Relaxed surfaces of NdLa3Ni4 (P3m1)

Miller indices refer to the conventional cell with roughly a = 4.0 Å, c = 14.4 Å. A slab's termination, or an adsorbate's site, needn't be the most stable one. Unless it was free, the lattice is the bulk crystal's, which may come from another functional.

A (0001) slab (3 La, 1 Nd and 4 Ni atoms, net moment 0.2 μB), relaxed in r2SCAN with the first 2 atoms held:
8
Lattice="4.0619 0 0 -2.031 3.5177 0 0 0 26.4611" pbc="T T F"
La 2.031 1.173 11.558
Nd 0 2.345 14.959
La 2.031 1.173 7.875
Ni 0 0 9.631
Ni 0 2.345 9.619
Ni 0 0 16.834
Ni 2.031 1.173 16.828
La 0 2.345 18.578

A (0001) slab (3 La, 1 Nd and 4 Ni atoms, net moment 0.3 μB), relaxed in r2SCAN with the first 2 atoms held:
8
Lattice="4.0619 0 0 -2.031 3.5177 0 0 0 26.6531" pbc="T T F"
La 0 2.345 11.502
La 2.031 1.173 15.095
Nd 0 2.345 7.873
Ni 0 0 9.573
Ni 2.031 1.173 9.563
Ni 0 0 17.009
Ni 0 2.345 17.011
La 2.031 1.173 18.772
